Relaxed structures: P63/mmc Ru(0001) on Fd-3m HfMo2(111)

4 cells of Ru(0001) on 1 of HfMo2(111), with [2-1-10] along [10-1]; the film is strained by −1.3% and −1.3% in the plane and +0.8% along its normal. The learned potential PET-MAD placed the film on the substrate, for up to three pairs of terminations. DFT then relaxed up to 6 Å on each side of the interface, with the rest of the substrate held and the rest of the film rigid, and the same atoms of each slab alone.

The interface (Hf6Mo12Ru24), relaxed in r2SCAN+rVV10:
42
Lattice="5.3282 0 0 -2.6641 4.6144 0 0 0 38.4" pbc="T T F"
Hf 2.669 1.548 7.224
Mo 0.009 0.002 7.639
Hf 0.009 3.083 8.156
Mo 1.337 0.77 9.756
Mo 4.001 0.77 9.76
Mo 2.668 3.074 9.758
Hf 0.003 3.079 11.385
Mo 2.664 1.537 11.908
Hf 0 0 12.451
Mo 2.662 0.004 14.088
Mo 1.336 2.304 14.083
Mo 3.991 2.305 14.088
Hf 5.324 0.001 15.691
Mo -0.001 3.075 16.224
Hf 2.662 1.537 16.845
Mo 0.003 1.499 18.381
Mo -1.375 3.867 18.384
Mo 1.365 3.857 18.381
Ru 1.326 0.792 20.575
Ru 3.942 0.798 20.563
Ru -0.024 3.088 20.631
Ru 2.64 3.068 20.577
Ru -0.023 1.532 22.705
Ru 2.642 1.549 22.73
Ru -1.369 3.865 22.704
Ru 1.323 3.866 22.706
Ru -0.03 3.091 24.824
Ru 1.308 0.786 24.86
Ru 3.966 0.785 24.857
Ru 2.635 3.086 24.861
Ru -0.022 1.549 26.992
Ru 2.642 1.549 26.992
Ru -1.354 3.856 26.992
Ru 1.31 3.856 26.992
Ru 1.311 0.781 29.154
Ru 3.975 0.781 29.154
Ru -0.021 3.088 29.154
Ru 2.643 3.088 29.154
Ru -0.021 1.549 31.22
Ru 2.643 1.549 31.22
Ru -1.353 3.856 31.22
Ru 1.312 3.856 31.22

The strained slab of P63/mmc Ru(0001) alone (Ru24), relaxed in r2SCAN+rVV10:
24
Lattice="5.3282 0 0 -2.6641 4.6144 0 0 0 24" pbc="T T F"
Ru 1.319 0.774 6.728
Ru 3.983 0.774 6.728
Ru -0.013 3.082 6.728
Ru 2.651 3.082 6.728
Ru -0.01 1.542 8.781
Ru 2.654 1.542 8.781
Ru -1.342 3.849 8.781
Ru 1.322 3.849 8.781
Ru 1.317 0.776 10.921
Ru 3.981 0.776 10.921
Ru -0.015 3.083 10.921
Ru 2.649 3.083 10.921
Ru -0.012 1.543 13.065
Ru 2.652 1.543 13.065
Ru -1.344 3.85 13.065
Ru 1.32 3.85 13.065
Ru 1.321 0.775 15.227
Ru 3.985 0.775 15.227
Ru -0.011 3.083 15.227
Ru 2.653 3.083 15.227
Ru -0.01 1.543 17.294
Ru 2.654 1.543 17.294
Ru -1.342 3.85 17.294
Ru 1.322 3.85 17.294

The interface (Hf6Mo12Ru24), relaxed in r2SCAN+rVV10:
42
Lattice="5.3282 0 0 -2.6641 4.6144 0 0 0 38.4" pbc="T T F"
Mo 1.289 0.737 7.36
Mo 4.044 0.738 7.359
Mo 2.661 3.127 7.368
Hf 0 3.077 8.834
Mo 2.664 1.537 9.415
Hf 5.326 0 9.953
Mo -1.331 2.306 11.553
Mo 1.331 2.306 11.553
Mo -0.002 4.61 11.551
Hf 0 0 13.17
Mo 0 3.075 13.72
Hf 2.666 1.536 14.273
Mo 0.008 1.523 15.893
Mo -1.337 3.847 15.883
Mo 1.348 3.845 15.893
Hf 2.671 1.533 17.587
Mo -2.662 4.612 18.164
Hf 0.009 3.07 18.363
Ru 1.378 0.804 20.231
Ru 2.657 3.019 20.231
Ru 3.941 0.802 20.27
Ru -0.009 3.082 20.764
Ru 5.317 0.007 22.523
Ru 1.373 2.284 22.647
Ru 2.648 0.066 22.654
Ru 3.932 2.289 22.654
Ru 1.31 0.768 24.731
Ru 4.002 0.766 24.735
Ru -0.011 3.083 24.742
Ru 2.654 3.097 24.731
Ru 2.65 0.009 26.881
Ru 5.314 0.009 26.881
Ru 1.318 2.316 26.881
Ru 3.982 2.316 26.881
Ru 1.317 0.779 29.043
Ru 3.981 0.779 29.043
Ru -0.015 3.087 29.043
Ru 2.649 3.087 29.043
Ru 2.651 0.01 31.11
Ru 5.315 0.01 31.11
Ru 1.319 2.317 31.11
Ru 3.983 2.317 31.11

The interface (Hf6Mo12Ru24), relaxed in r2SCAN+rVV10:
42
Lattice="5.3282 0 0 -2.6641 4.6144 0 0 0 38.4" pbc="T T F"
Mo -0.001 0.01 7.157
Hf 0.005 3.092 7.617
Mo 1.351 0.783 9.084
Mo 3.988 0.783 9.087
Mo 2.669 3.063 9.084
Hf 0.003 3.08 10.727
Mo 2.667 1.539 11.248
Hf 0.001 0.003 11.809
Mo 2.664 0 13.423
Mo -1.332 2.307 13.423
Mo 1.332 2.307 13.423
Hf 5.328 0 15.084
Mo 0 3.075 15.633
Hf 2.666 1.536 16.012
Mo -0.006 1.5 17.841
Mo -1.368 3.865 17.839
Mo 1.361 3.868 17.841
Hf 2.654 1.542 18.848
Ru -0.015 3.084 20.119
Ru 1.231 0.729 20.707
Ru 4.064 0.728 20.713
Ru 2.647 3.181 20.707
Ru 2.657 1.541 22.763
Ru -0.007 1.583 22.803
Ru -1.304 3.827 22.798
Ru 1.288 3.826 22.803
Ru 1.317 0.77 24.921
Ru 3.992 0.77 24.921
Ru -0.012 3.082 24.919
Ru 2.655 3.086 24.921
Ru -0.004 1.538 27.063
Ru 2.66 1.538 27.063
Ru -1.336 3.846 27.063
Ru 1.328 3.846 27.063
Ru 1.329 0.771 29.225
Ru 3.993 0.771 29.225
Ru -0.003 3.078 29.225
Ru 2.661 3.078 29.225
Ru -0.002 1.538 31.291
Ru 2.662 1.538 31.291
Ru -1.334 3.845 31.291
Ru 1.33 3.845 31.291
